Relaxed structures from a DFT study of Re on Cu's site at the 1/2⟨110⟩ edge dislocation in Cu (Fm-3m)

They can include metastable forms and reference structures, such as a clean host or a free molecule. Learned potentials proposed many of the starting structures, and made any amorphous part.

The defect in the dipole's cell (Cu743Re), relaxed in PBEsol with the first 502 atoms held:
744
Lattice="39.2928 0 0 0.0652 24.6673 2.1821 0 0 8.7284" pbc="T T T"
Cu 12.999 1.242 0.629
Cu 15.63 1.194 0.639
Cu 18.799 7.198 0.646
Cu 26.096 0.787 0.714
Cu 28.706 0.751 0.716
Cu 31.32 0.75 0.717
Cu 33.928 0.782 0.716
Cu 23.487 0.863 0.704
Cu 36.534 0.855 0.705
Cu 20.872 0.974 0.684
Cu 39.145 0.963 0.687
Cu 18.251 1.096 0.66
Cu 4.413 7.314 0.707
Cu 16.393 7.328 0.745
Cu 6.801 7.376 0.841
Cu 14.007 7.36 0.882
Cu 9.194 7.347 0.952
Cu 11.606 7.337 0.968
Cu 11.69 3.262 1.247
Cu 1.09 3.043 1.344
Cu 19.637 3.057 1.338
Cu 3.714 3.163 1.313
Cu 6.355 3.248 1.277
Cu 14.358 3.248 1.267
Cu 17.007 3.177 1.303
Cu 9.016 3.266 1.251
Cu 25.071 9.005 1.345
Cu 27.552 8.967 1.328
Cu 30.038 8.955 1.322
Cu 32.524 8.962 1.328
Cu 35.009 8.998 1.342
Cu 27.433 2.8 1.384
Cu 30.016 2.782 1.385
Cu 32.599 2.797 1.386
Cu 35.184 2.846 1.381
Cu 22.25 2.94 1.364
Cu 24.846 2.852 1.379
Cu 37.776 2.931 1.367
Cu 22.6 9.085 1.366
Cu 37.483 9.075 1.36
Cu 0.648 9.191 1.385
Cu 20.147 9.207 1.397
Cu 17.708 9.346 1.448
Cu 25.18 15.216 1.362
Cu 34.923 15.206 1.37
Cu 22.742 15.31 1.433
Cu 15.269 9.433 1.52
Cu 20.303 15.45 1.482
Cu 17.848 15.568 1.511
Cu 12.832 9.444 1.587
Cu 10.356 5.27 1.825
Cu 13.034 5.269 1.841
Cu 4.961 5.233 1.935
Cu 15.742 5.24 1.909
Cu 7.671 5.276 1.856
Cu 28.846 17.306 1.912
Cu 31.258 17.299 1.918
Cu 21.044 5.02 2.031
Cu 38.989 5.01 2.039
Cu 2.3 5.124 2.001
Cu 18.425 5.138 1.986
Cu 26.448 17.282 2.005
Cu 33.654 17.268 2.021
Cu 28.745 4.833 2.072
Cu 31.298 4.831 2.073
Cu 23.625 4.925 2.056
Cu 26.189 4.862 2.068
Cu 33.853 4.858 2.071
Cu 36.414 4.918 2.061
Cu 28.811 11.034 2.053
Cu 31.277 11.031 2.054
Cu 33.744 11.046 2.075
Cu 23.883 11.112 2.106
Cu 26.346 11.054 2.075
Cu 36.209 11.102 2.103
Cu 21.429 11.22 2.137
Cu 24.061 17.325 2.143
Cu 18.982 11.357 2.171
Cu 16.533 11.468 2.212
Cu 21.652 17.459 2.234
Cu 27.432 23.404 2.246
Cu 30.076 23.39 2.249
Cu 32.718 23.4 2.246
Cu 24.803 23.457 2.235
Cu 35.344 23.451 2.234
Cu 22.181 23.559 2.213
Cu 19.561 23.681 2.189
Cu 16.947 23.789 2.17
Cu 19.193 17.585 2.266
Cu 14.316 1.224 2.814
Cu 16.941 1.15 2.831
Cu 24.998 6.94 2.784
Cu 27.512 6.899 2.781
Cu 30.03 6.886 2.78
Cu 32.547 6.896 2.782
Cu 35.064 6.934 2.784
Cu 22.495 7.017 2.787
Cu 37.572 7.008 2.784
Cu 0.765 7.115 2.794
Cu 20.02 7.13 2.805
Cu 3.209 7.248 2.841
Cu 25.143 13.148 2.826
Cu 27.597 13.119 2.782
Cu 30.048 13.114 2.764
Cu 32.5 13.112 2.784
Cu 34.956 13.138 2.828
Cu 30.013 0.746 2.898
Cu 24.791 0.82 2.893
Cu 27.4 0.765 2.898
Cu 32.625 0.761 2.899
Cu 35.231 0.814 2.894
Cu 22.18 0.915 2.877
Cu 37.838 0.906 2.879
Cu 19.562 1.036 2.854
Cu 17.591 7.269 2.869
Cu 22.69 13.235 2.871
Cu 20.244 13.369 2.907
Cu 17.794 13.494 2.938
Cu 5.608 7.36 2.953
Cu 15.2 7.36 2.996
Cu 20.692 19.578 3.042
Cu 18.099 19.684 3.009
Cu 12.81 7.347 3.118
Cu 7.995 7.365 3.088
Cu 23.334 19.458 3.099
Cu 10.399 7.336 3.155
Cu 26.039 19.384 3.182
Cu 28.735 19.375 3.229
Cu 31.409 19.37 3.226
Cu 34.108 19.375 3.173
Cu 7.683 3.263 3.444
Cu 10.353 3.264 3.428
Cu 13.026 3.259 3.437
Cu 20.946 2.996 3.534
Cu 39.077 2.984 3.539
Cu 2.4 3.104 3.512
Cu 18.324 3.12 3.504
Cu 5.032 3.214 3.477
Cu 15.685 3.222 3.467
Cu 23.833 9.04 3.537
Cu 26.311 8.982 3.518
Cu 28.795 8.958 3.506
Cu 31.281 8.956 3.506
Cu 33.767 8.975 3.517
Cu 36.248 9.031 3.533
Cu 26.4 15.2 3.506
Cu 28.835 15.202 3.456
Cu 31.267 15.197 3.458
Cu 33.703 15.189 3.514
Cu 26.14 2.821 3.565
Cu 28.725 2.787 3.567
Cu 31.308 2.786 3.568
Cu 33.891 2.817 3.567
Cu 23.549 2.892 3.555
Cu 36.479 2.884 3.558
Cu 21.371 9.142 3.562
Cu 38.715 9.129 3.553
Cu 18.926 9.278 3.602
Cu 36.143 15.245 3.589
Cu 23.96 15.253 3.582
Cu 21.523 15.38 3.643
Cu 14.05 9.445 3.74
Cu 16.489 9.4 3.664
Cu 19.077 15.513 3.68
Cu 16.613 15.611 3.704
Cu 22.108 21.536 3.732
Cu 19.487 21.659 3.703
Cu 16.885 21.76 3.683
Cu 24.745 21.429 3.769
Cu 27.402 21.386 3.801
Cu 30.075 21.38 3.811
Cu 32.746 21.379 3.798
Cu 35.399 21.422 3.766
Cu 9.018 5.274 4.016
Cu 11.693 5.269 4.009
Cu 17.093 5.196 4.133
Cu 6.315 5.265 4.074
Cu 14.385 5.262 4.051
Cu 27.644 17.294 4.13
Cu 30.053 17.308 4.084
Cu 32.459 17.282 4.141
Cu 24.909 4.889 4.246
Cu 35.132 4.884 4.25
Cu 22.338 4.968 4.228
Cu 37.699 4.961 4.234
Cu 0.993 5.065 4.204
Cu 19.741 5.077 4.194
Cu 3.622 5.183 4.154
Cu 27.579 11.041 4.244
Cu 30.044 11.031 4.232
Cu 32.511 11.035 4.245
Cu 27.468 4.844 4.253
Cu 30.021 4.828 4.255
Cu 32.575 4.841 4.255
Cu 25.114 11.077 4.273
Cu 34.978 11.068 4.271
Cu 37.438 11.149 4.3
Cu 22.654 11.16 4.304
Cu 20.205 11.288 4.336
Cu 25.255 17.287 4.257
Cu 34.846 17.277 4.274
Cu 15.642 23.831 4.346
Cu 17.758 11.419 4.373
Cu 15.305 11.501 4.418
Cu 22.862 17.388 4.38
Cu 20.428 17.526 4.438
Cu 26.115 23.425 4.424
Cu 28.753 23.394 4.43
Cu 31.399 23.391 4.43
Cu 34.033 23.419 4.424
Cu 23.492 23.503 4.407
Cu 36.653 23.495 4.406
Cu 20.87 23.62 4.383
Cu 18.253 23.739 4.361
Cu 17.949 17.636 4.453
Cu 20.872 0.974 5.048
Cu 18.251 1.096 5.024
Cu 12.999 1.242 4.993
Cu 15.63 1.194 5.003
Cu 26.254 6.915 4.964
Cu 28.771 6.889 4.962
Cu 31.288 6.888 4.963
Cu 33.806 6.911 4.966
Cu 23.744 6.974 4.967
Cu 36.32 6.966 4.966
Cu 21.253 7.069 4.975
Cu 38.819 7.058 4.969
Cu 1.993 7.179 4.992
Cu 18.799 7.198 5.011
Cu 26.37 13.128 4.984
Cu 28.823 13.116 4.951
Cu 31.274 13.112 4.952
Cu 33.728 13.119 4.987
Cu 23.916 13.183 5.031
Cu 36.183 13.174 5.033
Cu 26.096 0.787 5.079
Cu 28.706 0.751 5.08
Cu 31.32 0.75 5.081
Cu 33.928 0.782 5.08
Cu 23.487 0.863 5.068
Cu 36.534 0.855 5.07
Cu 39.145 0.963 5.051
Cu 4.413 7.314 5.071
Cu 16.393 7.328 5.109
Cu 21.467 13.3 5.072
Cu 19.02 13.436 5.105
Cu 16.565 13.54 5.136
Cu 6.801 7.376 5.206
Cu 14.007 7.36 5.246
Cu 22.005 19.517 5.248
Cu 19.391 19.634 5.205
Cu 16.812 19.727 5.182
Cu 9.194 7.347 5.316
Cu 11.606 7.337 5.332
Cu 24.681 19.411 5.322
Cu 35.464 19.403 5.313
Cu 27.392 19.376 5.395
Cu 30.071 19.374 5.415
Cu 32.754 19.367 5.389
Cu 6.355 3.248 5.641
Cu 14.358 3.248 5.632
Cu 9.016 3.266 5.615
Cu 11.69 3.262 5.612
Cu 30.051 15.202 5.632
Cu 27.433 2.8 5.749
Cu 35.184 2.846 5.746
Cu 22.25 2.94 5.728
Cu 24.846 2.852 5.743
Cu 37.776 2.931 5.731
Cu 1.09 3.043 5.708
Cu 19.637 3.057 5.702
Cu 3.714 3.163 5.677
Cu 17.007 3.177 5.668
Cu 25.071 9.005 5.709
Cu 27.552 8.967 5.693
Cu 30.038 8.955 5.686
Cu 32.524 8.962 5.692
Cu 35.009 8.998 5.707
Cu 22.6 9.085 5.73
Cu 37.483 9.075 5.724
Cu 25.18 15.216 5.727
Cu 27.619 15.199 5.657
Cu 32.484 15.189 5.662
Cu 34.923 15.206 5.734
Cu 30.016 2.782 5.75
Cu 32.599 2.797 5.75
Cu 0.648 9.191 5.75
Cu 20.147 9.207 5.761
Cu 17.708 9.346 5.812
Cu 22.742 15.31 5.798
Cu 20.303 15.45 5.846
Cu 15.269 9.433 5.884
Cu 17.848 15.568 5.875
Cu 23.424 21.477 5.933
Cu 20.795 21.598 5.898
Cu 18.184 21.713 5.874
Cu 12.832 9.444 5.951
Cu 26.071 21.399 5.969
Cu 28.737 21.382 5.991
Cu 31.411 21.378 5.99
Cu 34.075 21.391 5.966
Cu 7.671 5.276 6.22
Cu 10.356 5.27 6.189
Cu 13.034 5.268 6.205
Cu 18.425 5.138 6.35
Cu 4.961 5.233 6.299
Cu 15.742 5.24 6.273
Cu 28.846 17.306 6.276
Cu 31.258 17.299 6.282
Cu 28.745 4.833 6.436
Cu 31.298 4.831 6.437
Cu 23.625 4.925 6.421
Cu 26.189 4.862 6.432
Cu 33.853 4.858 6.435
Cu 36.414 4.918 6.425
Cu 21.044 5.02 6.395
Cu 38.989 5.01 6.403
Cu 2.3 5.124 6.365
Cu 28.811 11.034 6.417
Cu 31.277 11.031 6.418
Cu 33.744 11.046 6.439
Cu 26.346 11.054 6.439
Cu 26.448 17.282 6.369
Cu 33.654 17.268 6.385
Cu 23.883 11.112 6.471
Cu 36.209 11.102 6.468
Cu 21.429 11.22 6.501
Cu 18.982 11.357 6.535
Cu 24.061 17.325 6.507
Cu 16.947 23.789 6.534
Cu 16.533 11.468 6.577
Cu 21.652 17.459 6.599
Cu 19.193 17.585 6.631
Cu 27.432 23.404 6.61
Cu 30.076 23.39 6.613
Cu 32.718 23.4 6.61
Cu 24.803 23.457 6.599
Cu 35.344 23.451 6.598
Cu 22.181 23.559 6.577
Cu 19.561 23.681 6.553
Cu 24.998 6.94 7.148
Cu 27.512 6.899 7.145
Cu 30.03 6.886 7.144
Cu 32.547 6.896 7.146
Cu 35.064 6.934 7.148
Cu 37.572 7.008 7.148
Cu 27.597 13.119 7.146
Cu 30.049 13.114 7.128
Cu 32.5 13.112 7.148
Cu 22.18 0.915 7.241
Cu 37.838 0.906 7.243
Cu 19.562 1.036 7.218
Cu 14.316 1.224 7.178
Cu 16.941 1.15 7.195
Cu 22.495 7.017 7.151
Cu 0.765 7.115 7.157
Cu 20.02 7.13 7.168
Cu 3.209 7.248 7.204
Cu 17.591 7.269 7.233
Cu 25.143 13.148 7.19
Cu 34.956 13.138 7.192
Cu 22.69 13.235 7.235
Cu 30.013 0.746 7.262
Cu 24.791 0.82 7.256
Cu 27.4 0.765 7.262
Cu 32.625 0.761 7.263
Cu 35.231 0.814 7.258
Cu 5.608 7.36 7.316
Cu 20.244 13.369 7.271
Cu 17.794 13.494 7.303
Cu 15.2 7.36 7.36
Cu 20.692 19.578 7.406
Cu 18.099 19.684 7.374
Cu 10.399 7.336 7.519
Cu 12.809 7.347 7.482
Cu 7.995 7.365 7.452
Cu 26.039 19.384 7.546
Cu 34.108 19.375 7.537
Cu 23.334 19.458 7.463
Cu 28.735 19.375 7.593
Cu 31.409 19.37 7.59
Cu 5.032 3.214 7.841
Cu 15.685 3.222 7.83
Cu 7.683 3.263 7.808
Cu 10.353 3.264 7.792
Cu 13.026 3.259 7.801
Cu 28.835 15.202 7.82
Cu 31.267 15.197 7.823
Cu 26.14 2.821 7.929
Cu 28.725 2.787 7.931
Cu 31.308 2.786 7.932
Cu 33.891 2.817 7.931
Cu 23.549 2.892 7.919
Cu 36.479 2.884 7.921
Cu 20.946 2.996 7.898
Cu 39.077 2.984 7.902
Cu 2.4 3.104 7.875
Cu 18.324 3.12 7.868
Cu 23.833 9.04 7.901
Cu 26.311 8.982 7.882
Cu 28.795 8.958 7.869
Cu 31.281 8.956 7.869
Cu 33.767 8.975 7.881
Cu 36.248 9.031 7.896
Cu 21.371 9.142 7.926
Cu 38.715 9.129 7.917
Cu 26.4 15.2 7.871
Cu 33.703 15.189 7.878
Cu 23.96 15.253 7.947
Cu 18.926 9.278 7.965
Cu 16.489 9.4 8.028
Cu 36.143 15.245 7.954
Cu 21.523 15.379 8.007
Cu 19.077 15.513 8.045
Cu 16.885 21.76 8.048
Cu 14.05 9.445 8.104
Cu 16.613 15.611 8.069
Cu 24.745 21.429 8.134
Cu 35.399 21.422 8.13
Cu 22.108 21.536 8.097
Cu 19.487 21.659 8.067
Cu 27.402 21.386 8.165
Cu 30.075 21.38 8.176
Cu 32.746 21.379 8.162
Cu 6.315 5.265 8.438
Cu 9.018 5.274 8.38
Cu 11.693 5.269 8.373
Cu 14.385 5.262 8.414
Cu 30.053 17.308 8.448
Cu 3.622 5.183 8.518
Cu 17.093 5.196 8.497
Cu 27.644 17.294 8.494
Cu 32.459 17.282 8.506
Cu 27.468 4.844 8.616
Cu 30.021 4.828 8.618
Cu 32.575 4.841 8.619
Cu 24.909 4.889 8.609
Cu 35.132 4.884 8.613
Cu 22.338 4.968 8.592
Cu 37.699 4.961 8.597
Cu 0.993 5.065 8.568
Cu 19.741 5.077 8.558
Cu 27.579 11.041 8.608
Cu 30.044 11.031 8.596
Cu 32.511 11.035 8.608
Cu 25.114 11.077 8.637
Cu 34.978 11.068 8.635
Cu 25.255 17.287 8.622
Cu 34.846 17.277 8.638
Cu 37.438 11.149 8.663
Cu 22.654 11.16 8.668
Cu 20.205 11.288 8.699
Cu 17.758 11.419 8.737
Cu 22.862 17.388 8.744
Cu 20.87 23.62 8.748
Cu 18.253 23.739 8.725
Cu 15.642 23.831 8.711
Cu 15.305 11.501 8.782
Cu 20.428 17.526 8.803
Cu 17.949 17.636 8.818
Cu 26.115 23.425 8.789
Cu 28.753 23.394 8.795
Cu 31.399 23.391 8.795
Cu 34.033 23.419 8.789
Cu 23.492 23.503 8.771
Cu 36.653 23.495 8.771
Cu 26.254 6.915 9.328
Cu 28.771 6.889 9.326
Cu 31.288 6.888 9.327
Cu 33.806 6.911 9.329
Cu 23.744 6.974 9.331
Cu 36.32 6.966 9.33
Cu 21.253 7.069 9.338
Cu 38.819 7.058 9.332
Cu 26.37 13.128 9.349
Cu 28.823 13.116 9.315
Cu 31.274 13.112 9.317
Cu 1.993 7.179 9.356
Cu 33.728 13.119 9.352
Cu 23.916 13.183 9.396
Cu 36.183 13.174 9.398
Cu 21.467 13.3 9.436
Cu 19.02 13.436 9.47
Cu 16.565 13.54 9.501
Cu 16.812 19.727 9.546
Cu 22.005 19.517 9.613
Cu 19.391 19.634 9.57
Cu 24.681 19.411 9.687
Cu 35.464 19.403 9.677
Cu 27.392 19.376 9.76
Cu 30.071 19.374 9.78
Cu 32.754 19.367 9.753
Cu 27.619 15.199 10.022
Cu 30.051 15.202 9.997
Cu 32.484 15.189 10.027
Cu 18.184 21.713 10.239
Cu 26.071 21.399 10.334
Cu 34.075 21.391 10.331
Cu 23.424 21.477 10.297
Cu 20.795 21.598 10.263
Cu 28.737 21.382 10.356
Cu 31.411 21.378 10.355
Cu 5.089 1.187 0.642
Cu 7.713 1.242 0.629
Cu 10.354 1.255 0.626
Cu 2.469 1.084 0.664
Cu 3.089 9.328 1.432
Cu 37.359 15.303 1.439
Cu 5.527 9.43 1.499
Cu 0.505 15.439 1.486
Cu 2.96 15.559 1.513
Cu 5.435 15.637 1.542
Cu 15.378 15.643 1.531
Cu 12.897 15.678 1.547
Cu 10.4 9.441 1.608
Cu 7.966 9.453 1.573
Cu 7.924 15.677 1.557
Cu 10.411 15.689 1.553
Cu 38.663 11.207 2.131
Cu 1.818 11.342 2.164
Cu 4.266 11.46 2.205
Cu 36.039 17.319 2.158
Cu 38.451 17.452 2.244
Cu 37.961 23.551 2.214
Cu 1.286 23.67 2.192
Cu 3.899 23.78 2.17
Cu 6.506 23.863 2.153
Cu 9.114 23.894 2.157
Cu 11.728 23.894 2.16
Cu 14.34 23.864 2.162
Cu 6.721 11.514 2.255
Cu 9.175 11.532 2.287
Cu 11.626 11.528 2.29
Cu 14.079 11.517 2.259
Cu 1.619 17.575 2.272
Cu 4.105 17.669 2.275
Cu 6.636 17.729 2.275
Cu 14.193 17.732 2.276
Cu 16.7 17.678 2.273
Cu 9.173 17.755 2.277
Cu 11.679 17.756 2.278
Cu 3.779 1.138 2.834
Cu 6.399 1.222 2.814
Cu 9.031 1.252 2.808
Cu 11.678 1.252 2.809
Cu 1.159 1.024 2.858
Cu 37.407 13.225 2.871
Cu 0.559 13.356 2.905
Cu 3.007 13.481 2.938
Cu 5.469 13.567 2.972
Cu 7.938 13.604 2.999
Cu 10.406 13.61 3.008
Cu 12.871 13.603 2.995
Cu 15.335 13.571 2.969
Cu 0.143 19.569 3.04
Cu 2.733 19.674 3.009
Cu 5.302 19.756 2.98
Cu 7.868 19.803 2.975
Cu 10.422 19.816 2.986
Cu 12.976 19.805 2.988
Cu 15.532 19.761 2.994
Cu 36.803 19.451 3.093
Cu 1.869 9.258 3.586
Cu 4.307 9.387 3.644
Cu 38.576 15.37 3.647
Cu 6.747 9.447 3.722
Cu 1.727 15.501 3.682
Cu 4.19 15.599 3.704
Cu 6.679 15.657 3.724
Cu 9.173 15.681 3.732
Cu 11.658 15.684 3.732
Cu 14.139 15.664 3.722
Cu 38.03 21.528 3.732
Cu 1.355 21.648 3.704
Cu 3.956 21.752 3.681
Cu 6.545 21.831 3.659
Cu 14.298 21.828 3.676
Cu 9.128 21.859 3.669
Cu 11.712 21.858 3.674
Cu 9.183 9.447 3.779
Cu 11.617 9.438 3.785
Cu 0.594 11.273 4.329
Cu 5.203 23.825 4.343
Cu 7.809 23.882 4.337
Cu 10.421 23.899 4.34
Cu 13.033 23.883 4.342
Cu 3.038 11.399 4.365
Cu 5.492 11.494 4.409
Cu 37.24 17.383 4.393
Cu 0.383 17.516 4.442
Cu 5.363 17.702 4.434
Cu 7.912 17.744 4.434
Cu 39.271 23.609 4.384
Cu 2.593 23.729 4.362
Cu 7.949 11.525 4.454
Cu 10.404 11.521 4.475
Cu 12.852 11.525 4.46
Cu 2.857 17.624 4.459
Cu 12.937 17.747 4.456
Cu 15.447 17.709 4.457
Cu 10.428 17.756 4.462
Cu 2.47 1.084 5.028
Cu 5.088 1.187 5.006
Cu 7.713 1.243 4.993
Cu 10.354 1.256 4.989
Cu 38.63 13.289 5.071
Cu 1.781 13.421 5.104
Cu 4.233 13.52 5.133
Cu 6.703 13.58 5.166
Cu 9.176 13.598 5.185
Cu 11.639 13.608 5.187
Cu 14.103 13.593 5.167
Cu 38.131 19.509 5.244
Cu 1.444 19.623 5.205
Cu 4.016 19.722 5.175
Cu 6.586 19.803 5.151
Cu 9.148 19.816 5.162
Cu 11.697 19.812 5.169
Cu 14.251 19.786 5.172
Cu 3.089 9.326 5.796
Cu 37.36 15.303 5.804
Cu 7.839 21.854 5.848
Cu 5.526 9.429 5.864
Cu 7.967 9.452 5.937
Cu 0.504 15.439 5.85
Cu 2.955 15.554 5.877
Cu 5.423 15.615 5.89
Cu 15.377 15.643 5.896
Cu 7.935 15.655 5.907
Cu 10.416 15.684 5.917
Cu 12.897 15.678 5.911
Cu 36.716 21.47 5.931
Cu 39.34 21.59 5.898
Cu 2.657 21.705 5.875
Cu 5.249 21.8 5.854
Cu 13.006 21.848 5.855
Cu 15.591 21.8 5.861
Cu 10.421 21.864 5.854
Cu 10.4 9.44 5.973
Cu 38.664 11.207 6.496
Cu 1.818 11.341 6.529
Cu 36.035 17.318 6.522
Cu 3.899 23.782 6.535
Cu 6.506 23.864 6.521
Cu 9.115 23.896 6.521
Cu 11.728 23.896 6.523
Cu 14.339 23.863 6.525
Cu 4.265 11.457 6.569
Cu 6.72 11.513 6.616
Cu 14.078 11.518 6.624
Cu 38.445 17.452 6.608
Cu 1.604 17.576 6.636
Cu 4.09 17.67 6.639
Re 6.637 17.73 6.64
Cu 14.198 17.732 6.64
Cu 16.704 17.677 6.637
Cu 9.187 17.757 6.641
Cu 11.693 17.756 6.642
Cu 37.962 23.55 6.577
Cu 1.287 23.671 6.555
Cu 9.175 11.528 6.652
Cu 11.626 11.527 6.655
Cu 1.157 1.026 7.224
Cu 3.78 1.139 7.199
Cu 6.399 1.224 7.178
Cu 9.03 1.252 7.173
Cu 11.681 1.254 7.175
Cu 37.407 13.226 7.235
Cu 0.56 13.356 7.272
Cu 3.01 13.483 7.301
Cu 5.469 13.559 7.335
Cu 15.335 13.571 7.333
Cu 7.938 13.596 7.363
Cu 10.404 13.612 7.371
Cu 12.87 13.603 7.362
Cu 0.142 19.569 7.405
Cu 2.725 19.679 7.374
Cu 5.287 19.777 7.361
Cu 7.883 19.828 7.357
Cu 10.43 19.822 7.351
Cu 12.977 19.805 7.353
Cu 15.532 19.761 7.357
Cu 36.803 19.45 7.455
Cu 1.87 9.258 7.952
Cu 4.307 9.388 8.009
Cu 38.578 15.372 8.012
Cu 1.731 15.505 8.047
Cu 3.945 21.764 8.049
Cu 6.544 21.834 8.033
Cu 14.297 21.828 8.039
Cu 9.139 21.873 8.038
Cu 11.717 21.863 8.038
Cu 6.747 9.449 8.086
Cu 9.184 9.447 8.144
Cu 4.194 15.602 8.075
Cu 6.679 15.641 8.105
Cu 9.17 15.684 8.103
Cu 11.653 15.688 8.098
Cu 14.137 15.665 8.086
Cu 38.03 21.528 8.096
Cu 1.35 21.651 8.069
Cu 11.616 9.44 8.151
Cu 0.596 11.274 8.694
Cu 3.041 11.404 8.73
Cu 39.27 23.61 8.749
Cu 2.588 23.735 8.729
Cu 5.202 23.826 8.709
Cu 7.809 23.883 8.702
Cu 10.427 23.907 8.707
Cu 13.035 23.884 8.707
Cu 5.493 11.496 8.775
Cu 7.948 11.527 8.82
Cu 10.401 11.528 8.84
Cu 12.851 11.526 8.825
Cu 37.24 17.383 8.756
Cu 0.382 17.517 8.812
Cu 2.856 17.629 8.819
Cu 5.362 17.706 8.845
Cu 7.912 17.749 8.846
Cu 12.937 17.748 8.826
Cu 15.447 17.71 8.82
Cu 10.429 17.761 8.822
Cu 38.63 13.289 9.435
Cu 1.785 13.425 9.468
Cu 4.24 13.532 9.5
Cu 6.703 13.582 9.539
Cu 14.103 13.592 9.53
Cu 4.011 19.724 9.547
Cu 6.586 19.787 9.531
Cu 9.153 19.819 9.534
Cu 11.702 19.816 9.535
Cu 14.254 19.788 9.536
Cu 9.17 13.611 9.551
Cu 11.636 13.611 9.551
Cu 38.126 19.51 9.609
Cu 1.438 19.626 9.571
Cu 2.653 21.706 10.239
Cu 5.25 21.793 10.217
Cu 7.838 21.846 10.212
Cu 13.007 21.85 10.222
Cu 15.591 21.8 10.225
Cu 10.425 21.865 10.218
Cu 36.716 21.471 10.295
Cu 39.339 21.591 10.265
